Relaxed structures: Pm-3m HoMg(110) on I-43m Pd16S7(110)

6 cells of HoMg(110) on 2 of Pd16S7(110), with [1-12] along [001]; the film is strained by −2.9% and −2.9% in the plane and +1.3% along its normal. The learned potential PET-MAD placed the film on the substrate, for up to three pairs of terminations. DFT then relaxed up to 6 Å on each side of the interface, with the rest of the substrate held and the rest of the film rigid, and the same atoms of each slab alone.

The interface (30 Ho, 30 Mg, 64 Pd and 28 S atoms), relaxed in r2SCAN+rVV10:
152
Lattice="5.1709 7.3128 0 -10.3418 7.3128 0 0 0 38.4" pbc="T T F"
S -0.801 2.208 7.229
S -5.098 3.763 7.17
S 2.658 3.763 7.17
S -7.996 7.3 7.229
S -0.24 7.3 7.229
S -3.386 9.521 7.229
Pd -2.921 3.132 7.378
Pd -6.42 5.606 7.375
Pd 1.336 5.606 7.375
Pd -5.506 10.444 7.378
Pd -1.923 5.687 7.539
Pd -4.341 7.395 7.542
Pd 3.416 7.395 7.542
Pd -4.508 13 7.539
Pd 0.663 0.944 8.705
Pd -1.922 8.257 8.705
Pd -0.401 3.869 8.786
Pd -6.561 8.222 8.787
Pd 1.195 8.222 8.787
Pd -2.986 11.182 8.786
Pd 2.203 3.114 9.318
S -3.388 6.177 9.261
S 4.368 6.177 9.261
Pd -0.382 10.427 9.318
Pd -3.027 3.994 9.942
Pd -5.568 5.788 9.94
Pd 2.188 5.788 9.94
Pd -5.613 11.307 9.942
S -0.008 5.434 10.412
S -5.214 9.116 10.41
S 2.543 9.116 10.41
S -2.593 12.746 10.412
Pd -0.433 2.133 10.948
Pd -8.185 7.617 10.947
Pd -0.429 7.617 10.947
Pd -3.019 9.446 10.948
Pd -3.012 6.708 11.462
Pd 4.744 6.708 11.462
S 1.774 2.511 11.563
S -0.812 9.824 11.563
Pd -1.324 4.563 12.03
Pd -5.598 7.586 12.03
Pd 2.158 7.586 12.03
Pd -3.909 11.876 12.03
Pd -4.571 4.505 12.132
Pd 3.185 4.505 12.132
S -6.011 5.866 13.533
Pd -1.333 1.881 13.56
Pd 0.786 3.694 13.625
S 1.782 5.965 13.643
Pd -8.191 6.649 13.558
Pd -0.398 6.7 13.559
S -2.603 7.299 13.616
S 5.139 7.321 13.585
Pd -3.914 9.161 13.552
Pd -7.209 9.265 13.556
Pd 0.592 9.321 13.58
Pd -1.835 10.948 13.61
S -5.348 10.982 13.609
S -2.655 3.774 13.728
Pd -5.596 7.506 15.034
Pd -4.772 4.602 15.239
Pd 3.095 4.57 15.217
Pd 2.142 7.633 15.195
Pd -3.956 11.854 15.224
Pd -1.199 4.742 15.31
S -8.485 9.895 15.476
S -0.828 9.884 15.466
Pd -3.045 6.688 15.739
Pd -5.62 13.988 15.684
Pd -0.334 2.257 16.009
Pd -8.073 7.7 16.075
Pd -0.451 7.718 16.104
Pd -3.004 9.436 16.125
S -2.558 1.997 16.672
S -5.225 9.005 16.692
S -2.664 12.817 16.892
Pd -3.025 4.18 17.242
S -0.115 5.713 17.302
Pd -5.658 11.11 17.423
Pd -5.693 6.106 17.609
Pd 2.136 6.069 17.72
Pd 1.987 3.256 17.953
Pd -9.845 7.997 18.033
Pd 0.599 9.454 18.004
Pd -1.68 10.889 17.997
S -5.944 13.315 17.958
S -3.355 6.357 18.165
Pd -0.673 3.562 18.366
Pd -1.604 8.114 18.547
Pd -7.113 8.301 18.65
Pd 3.104 8.656 18.891
Ho -4.25 8.752 19.008
Ho -3.668 12.645 19.261
Ho -4.608 4.454 19.609
Ho 0.876 4.964 19.954
Mg -6.613 10.6 20.081
Ho 0.985 1.595 20.307
Mg 3.695 6.585 20.353
Ho 0.799 8.297 20.352
Mg -2.07 6.458 20.475
Mg -1.865 10.104 20.466
Mg -1.832 3.201 20.649
Mg -6.475 6.842 20.567
Mg -4.284 10.311 22.422
Mg -4.326 6.647 22.706
Mg -4.275 13.909 22.687
Mg -4.294 3.06 22.817
Ho 3.437 8.427 22.938
Mg 0.769 3.143 23.006
Mg 0.88 6.546 23.007
Ho -6.958 8.597 23.015
Ho -6.877 12.108 23.028
Ho -1.714 12.116 23.015
Ho -1.657 8.448 23.062
Ho -1.76 4.869 23.167
Mg -1.717 3.007 25.654
Ho -4.302 4.835 25.654
Ho 0.868 4.835 25.654
Mg -6.888 6.663 25.654
Mg -1.717 6.663 25.654
Mg 3.454 6.664 25.654
Ho -9.473 8.492 25.654
Ho -4.302 8.492 25.654
Ho 0.868 8.492 25.654
Mg -6.888 10.32 25.654
Mg -1.717 10.32 25.654
Ho -4.302 12.148 25.654
Mg 0.873 3.008 28.321
Mg -4.298 6.664 28.321
Mg 0.873 6.664 28.321
Mg -4.298 10.32 28.321
Mg 0.873 10.32 28.321
Mg -4.298 13.977 28.321
Ho -1.716 4.834 28.422
Ho -6.887 8.491 28.422
Ho -1.716 8.491 28.422
Ho 3.455 8.491 28.422
Ho -6.887 12.147 28.422
Ho -1.716 12.147 28.422
Ho -4.303 4.838 30.981
Ho 0.867 4.838 30.981
Ho -9.474 8.495 30.981
Ho -4.303 8.495 30.981
Ho 0.867 8.495 30.981
Ho -4.303 12.151 30.981
Mg -1.719 3.01 31.143
Mg -6.89 6.667 31.143
Mg -1.719 6.667 31.143
Mg 3.452 6.667 31.143
Mg -6.89 10.323 31.143
Mg -1.719 10.323 31.143

The strained slab of Pm-3m HoMg(110) alone (30 Ho and 30 Mg atoms), relaxed in r2SCAN+rVV10:
60
Lattice="5.1709 7.3128 0 -10.3418 7.3128 0 0 0 24" pbc="T T F"
Mg -1.185 3.016 6.482
Mg -6.356 6.672 6.481
Mg -1.185 6.672 6.482
Mg 3.986 6.672 6.482
Mg -6.356 10.329 6.481
Mg -1.185 10.329 6.481
Ho -3.77 4.844 6.858
Ho 1.401 4.844 6.858
Ho -8.941 8.501 6.858
Ho -3.77 8.5 6.858
Ho 1.4 8.501 6.857
Ho -3.77 12.157 6.857
Ho -1.185 1.188 9.214
Ho -6.356 4.844 9.214
Ho -1.185 4.844 9.214
Ho -6.356 8.501 9.214
Ho -1.185 8.501 9.214
Ho -6.356 12.157 9.214
Mg -3.77 3.016 9.429
Mg 1.4 3.016 9.429
Mg -8.941 6.672 9.429
Mg -3.77 6.672 9.429
Mg 1.4 6.672 9.429
Mg -3.77 10.329 9.429
Mg -1.186 3.016 11.999
Ho -3.771 4.844 11.999
Ho 1.4 4.844 11.999
Mg -6.357 6.672 11.999
Mg -1.186 6.672 11.999
Mg 3.985 6.672 11.999
Ho -8.942 8.5 11.999
Ho -3.771 8.5 11.999
Ho 1.4 8.5 11.999
Mg -6.357 10.328 11.999
Mg -1.186 10.328 11.999
Ho -3.771 12.157 11.999
Mg -3.766 3.016 14.666
Mg 1.405 3.016 14.666
Mg -8.937 6.672 14.666
Mg -3.766 6.673 14.666
Mg 1.405 6.673 14.666
Mg -3.766 10.329 14.666
Ho -1.185 1.187 14.767
Ho -6.355 4.843 14.767
Ho -1.185 4.843 14.767
Ho -6.355 8.499 14.767
Ho -1.185 8.499 14.767
Ho -6.355 12.156 14.767
Ho -3.772 4.847 17.326
Ho 1.399 4.847 17.326
Ho -8.943 8.503 17.326
Ho -3.772 8.503 17.326
Ho 1.399 8.503 17.326
Ho -3.772 12.16 17.326
Mg -1.188 3.019 17.488
Mg -6.359 6.675 17.488
Mg -1.188 6.675 17.488
Mg 3.983 6.675 17.488
Mg -6.359 10.332 17.488
Mg -1.188 10.332 17.488

The interface (30 Ho, 30 Mg, 64 Pd and 28 S atoms), relaxed in r2SCAN+rVV10:
152
Lattice="5.1709 7.3128 0 -10.3418 7.3128 0 0 0 38.4" pbc="T T F"
Pd 0.542 0.77 7.101
Pd -2.044 8.082 7.101
Pd -0.457 3.764 7.16
Pd -6.637 8.133 7.159
Pd 1.119 8.133 7.159
Pd -3.043 11.077 7.16
S -3.376 6.198 7.378
S 4.38 6.198 7.378
Pd -8.204 10.328 7.782
Pd -0.448 10.328 7.782
Pd -3.035 4.003 8.049
Pd -5.621 11.316 8.049
Pd -5.559 5.784 8.052
Pd 2.197 5.784 8.052
S -2.552 1.847 8.444
S -7.755 5.52 8.449
S 0.001 5.52 8.449
S -5.137 9.16 8.444
Pd -0.41 2.081 9.26
Pd -8.245 7.624 9.258
Pd -0.488 7.624 9.258
Pd -2.995 9.394 9.26
Pd -3.087 6.606 9.666
Pd 4.67 6.606 9.666
S 1.755 2.487 9.947
S -0.83 9.8 9.947
Pd -1.269 4.587 10.139
Pd -5.594 7.652 10.133
Pd 2.162 7.652 10.133
Pd -3.854 11.899 10.139
Pd -4.621 4.433 10.274
Pd 3.136 4.433 10.274
S -2.728 3.682 11.735
S -5.972 5.975 11.729
S 1.785 5.975 11.729
S -5.314 10.995 11.735
Pd -1.329 1.842 11.8
Pd 0.748 3.666 11.795
Pd -8.175 6.679 11.798
Pd -0.419 6.679 11.798
S -2.616 7.279 11.778
S 5.14 7.279 11.778
Pd -7.136 9.239 11.79
Pd -3.914 9.155 11.8
Pd 0.62 9.239 11.79
Pd -1.838 10.979 11.795
Pd -4.571 4.505 13.249
Pd 3.185 4.505 13.249
Pd -1.324 4.563 13.35
Pd -5.598 7.586 13.35
Pd 2.158 7.586 13.35
Pd -3.909 11.876 13.35
S -8.518 9.827 13.749
S -0.801 9.959 13.809
Pd -2.997 6.708 13.928
Pd -5.6 14.007 13.903
Pd -0.392 2.153 14.294
Pd -0.428 7.796 14.412
Pd -8.188 7.641 14.471
Pd -2.956 9.456 14.468
S -0.038 5.635 14.837
S -5.136 9.084 14.99
S 2.622 9.077 15.003
S -2.573 12.751 14.984
Pd -2.989 3.932 15.471
Pd 2.13 5.753 15.453
Pd -5.518 11.257 15.538
Pd -5.535 5.706 15.565
Pd -8.015 10.311 15.954
Pd -0.301 10.257 16.038
S -3.326 6.099 16.13
S 4.293 6.145 16.082
Pd -0.333 4.027 16.36
Pd 0.482 1.147 16.552
Pd -6.345 8.044 16.594
Pd -2.825 11.197 16.643
Pd 1.403 8.08 16.683
Pd -2.067 8.075 16.772
Pd -4.147 13.402 17.376
S -0.365 2.582 18.14
Ho 1.364 5.162 18.131
Pd -2.585 2.992 18.154
Pd -1.79 5.566 18.216
S -7.446 6.925 18.341
Pd -4.239 7.029 18.279
S -0.121 7.31 18.329
S -7.512 10.167 18.3
Pd -6.147 5.077 18.391
Pd 3.654 7.603 18.403
S -2.869 9.696 18.407
Pd -5.18 9.796 18.376
S 0.292 10.464 18.363
Pd -6.235 12.271 18.641
Ho -9.191 8.393 19.646
Ho -3.711 11.993 19.701
Ho 1.499 8.547 19.982
Ho -3.779 4.955 20.108
Mg -1.027 3.403 20.43
Mg -1.152 10.31 20.446
Ho -3.682 8.432 20.523
Mg -0.949 6.551 20.573
Mg -6.369 6.78 20.562
Mg -6.499 10.382 20.634
Mg 3.789 6.413 20.694
Mg 1.399 3.083 22.622
Mg -8.953 6.641 22.69
Mg 1.414 6.646 22.831
Mg -3.797 3.028 22.896
Mg -3.779 10.421 22.971
Ho -1.181 1.222 23.085
Ho -6.364 4.835 23.122
Mg -3.819 6.62 23.104
Ho -1.203 8.5 23.136
Ho -1.257 4.86 23.211
Ho -6.379 8.526 23.198
Ho -6.325 12.168 23.309
Mg -1.196 3.025 25.762
Ho -3.781 4.854 25.762
Ho 1.39 4.854 25.762
Mg -6.366 6.682 25.762
Mg -1.196 6.682 25.762
Mg 3.975 6.682 25.762
Ho -8.952 8.51 25.762
Ho -3.781 8.51 25.762
Ho 1.39 8.51 25.762
Mg -6.367 10.338 25.762
Mg -1.196 10.338 25.762
Ho -3.781 12.166 25.762
Mg -3.776 3.026 28.429
Mg 1.395 3.026 28.429
Mg -8.947 6.682 28.429
Mg -3.776 6.682 28.429
Mg 1.395 6.682 28.429
Mg -3.776 10.339 28.429
Ho -1.194 1.196 28.53
Ho -6.365 4.853 28.53
Ho -1.194 4.853 28.53
Ho -6.365 8.509 28.53
Ho -1.194 8.509 28.53
Ho -6.365 12.165 28.53
Ho -3.782 4.857 31.09
Ho 1.389 4.857 31.09
Ho -8.953 8.513 31.09
Ho -3.782 8.513 31.09
Ho 1.389 8.513 31.09
Ho -3.782 12.169 31.09
Mg -1.198 3.029 31.252
Mg -6.369 6.685 31.252
Mg -1.198 6.685 31.252
Mg 3.973 6.685 31.252
Mg -6.369 10.341 31.252
Mg -1.198 10.341 31.252
